Relaxed point defects in CTiTa (I41md)

Each is one defect in a periodic cell, named by the atoms that it adds and removes. Nearby atoms may have rearranged, and its site needn't be the most stable one. Unless it was free, the lattice is the bulk crystal's, which may come from another functional.

Cu in place of one Ti atom (C20CuTa20Ti19), relaxed in r2SCAN:
60
Lattice="-8.5885 4.2943 0 -4.2943 -8.5885 0 4.2943 0 8.9475" pbc="T T T"
C -4.29 -4.319 0.015
C -8.598 0.026 0.025
C -4.309 -0.002 0.003
Ta -4.302 -2.155 0.105
Ta -8.579 -2.14 0.102
Ta -4.297 2.147 0.104
Ta -4.278 -6.47 0.152
Ta -8.606 2.176 0.158
Ti -8.551 -4.293 2.075
Ti -4.275 -4.287 2.111
Ti -8.618 -0.009 2.116
Ti -4.33 0.003 2.082
Cu 0.004 -0.001 2.131
C -4.288 -2.152 2.233
C -8.593 -2.143 2.232
C -4.295 2.149 2.241
Ta -6.433 -6.545 2.333
C -4.294 -6.499 2.266
Ta -10.741 -2.256 2.334
Ta -6.44 -2.144 2.342
C -0.001 -2.09 2.272
Ta -2.142 -2.039 2.339
Ta -6.451 2.253 2.335
Ti -4.292 -6.528 4.317
Ti -8.587 -2.171 4.321
Ti -4.291 -2.135 4.319
Ti -0.006 -2.067 4.323
Ti -4.295 2.163 4.321
C -2.156 -6.45 4.468
Ta -2.141 -4.294 4.548
C -6.44 -2.146 4.47
C -2.14 -2.138 4.48
C -2.136 2.135 4.468
C -6.456 2.157 4.472
Ta -6.391 -4.305 4.554
Ta -6.469 0.012 4.567
Ta -2.209 0.001 4.611
Ta 2.186 -0.003 4.602
Ti -2.158 -6.443 6.552
Ti -2.153 -2.153 6.564
Ti -6.417 -2.149 6.551
Ti -6.464 2.147 6.561
Ti -2.13 2.156 6.557
C -6.438 -4.294 6.703
C -2.139 -4.301 6.697
C -6.445 0.001 6.71
C -2.158 0.005 6.73
C 2.149 0 6.729
Ta -8.582 -4.296 6.776
Ta -4.283 -4.296 6.816
Ta 0.002 -4.327 6.822
Ta -4.305 0.034 6.832
Ta -0.01 0.003 6.828
Ti -6.448 -4.3 8.818
Ti -2.132 -4.327 8.795
Ti -6.445 0 8.807
Ti -2.165 0.028 8.81
Ti 2.161 0.009 8.828
C -8.582 -4.295 8.864
C -4.276 -4.292 8.938

Cu in place of one Ta atom (C20CuTa19Ti20), relaxed in r2SCAN:
60
Lattice="-8.5885 4.2943 0 -4.2943 -8.5885 0 4.2943 0 8.9475" pbc="T T T"
C -8.59 -4.282 0.015
C -4.288 -4.306 0.008
C -4.295 0.002 0.024
Ta -4.327 -6.455 0.103
Ta -8.558 -2.135 0.107
Ta -4.298 -2.136 0.077
Ta -8.589 2.146 0.103
Ta -4.286 2.139 0.082
Ti -8.575 -4.289 2.089
Ti -4.295 -4.295 2.081
Ti -8.566 -0.004 2.079
Ti -4.302 0.002 2.125
Ti -0.031 -0.003 2.083
C -4.299 -6.444 2.227
C -8.586 -2.144 2.246
C -4.291 -2.138 2.232
C -8.588 2.142 2.224
C -4.295 2.143 2.24
Ta -2.147 -6.453 2.34
Ta -2.151 -2.163 2.343
Ta -6.436 2.174 2.349
Ta -6.45 -6.43 2.355
Ta -6.435 -2.159 2.354
Ti -4.294 -6.373 4.3
Ti -8.596 -2.18 4.339
Ti -0.003 -2.219 4.296
Ti -4.283 -2.138 4.34
Ti -4.296 2.172 4.354
C -2.162 -6.453 4.485
C -6.439 -2.146 4.483
C -2.131 -2.138 4.489
C -2.135 2.137 4.491
C -6.458 2.157 4.487
Ta -6.43 -4.295 4.592
Ta -2.141 -4.298 4.587
Ta -6.433 0.003 4.582
Ta -2.076 0.001 4.599
Ta 2.048 0.001 4.605
Ti -2.235 -6.45 6.575
Ti -6.437 -2.147 6.567
Ti -2.059 -2.139 6.575
Ti 2.046 -2.14 6.573
Ti -2.047 2.14 6.576
C -6.46 -4.298 6.724
C -2.146 -4.295 6.712
C -6.422 0.004 6.716
C -2.056 0.002 6.683
C 2.054 -0.003 6.683
Ta -8.602 -4.323 6.8
Ta -4.299 -4.275 6.839
Ta 0.007 -4.312 6.834
Ta -4.282 0.03 6.801
Cu -0.003 0.003 6.861
Ti -6.455 -4.287 8.805
Ti -2.145 -4.293 8.797
Ti -6.428 -0.008 8.802
Ti -2.103 0.018 8.771
Ti 2.102 -0.019 8.772
C -4.259 0.004 8.929
C 4.259 -0.006 8.929

Cu in place of one C atom (C19CuTa20Ti20, net moment 0.5 μB), relaxed in r2SCAN:
60
Lattice="-8.5885 4.2943 0 -4.2943 -8.5885 0 4.2943 0 8.9475" pbc="T T T"
Ta -8.588 -2.16 0.09
Ta -4.301 -2.139 0.078
Ta -4.308 2.145 0.057
Cu -0.012 0 0.921
Ti -8.469 -4.307 2.053
Ti -4.251 -4.329 2.051
Ti -8.621 0.034 2.062
Ti -4.424 0.006 2.052
C -4.287 -6.55 2.208
C -4.294 -2.165 2.202
C -8.591 -2.135 2.214
C -0.002 -2.022 2.197
C -4.294 2.146 2.188
Ta -6.421 -6.63 2.299
Ta -10.738 -2.322 2.318
Ta -6.443 -2.16 2.31
Ta -2.141 -1.972 2.3
Ta -6.459 2.342 2.302
Ti 0.007 0.009 3.159
Ti -4.315 -2.186 4.277
Ti -8.567 -2.124 4.287
Ti -4.295 2.141 4.268
Ti -4.289 -6.374 4.4
C -2.183 -2.154 4.443
Ti 0.003 -2.194 4.387
C -6.443 -2.15 4.445
C -2.106 -6.434 4.468
Ta -6.499 -4.306 4.549
Ta -2.125 -4.296 4.509
Ta -6.419 0.009 4.526
C -2.173 2.148 4.458
C -6.413 2.151 4.462
Ta -10.572 -4.288 4.632
Ta -2.293 -0.003 4.598
Ti -6.482 -2.152 6.537
Ti -2.178 -2.158 6.515
Ti -2.08 -6.424 6.558
Ti -6.356 2.148 6.56
Ti -2.232 2.145 6.557
C -6.437 -4.298 6.673
C -2.137 -4.287 6.655
C -6.44 -0.002 6.663
C -2.163 -0.012 6.701
Ta -0.012 0 6.699
C 2.148 0.008 6.725
Ta -4.287 -4.305 6.752
Ta 0.013 -4.221 6.759
Ta -4.312 -0.083 6.786
Ta -8.581 -4.271 6.879
Ti -6.324 -4.298 8.741
Ti -2.128 -4.276 8.739
Ti -6.442 0.004 8.757
Ti -2.165 -0.03 8.758
Ti 2.011 0.018 8.757
Ta 0.027 -6.35 8.928
C -4.229 -4.305 8.893
C 0.011 -4.259 8.922
C -4.308 -0.038 8.941
C -0.071 0.008 8.875
Ta -4.294 2.055 8.925
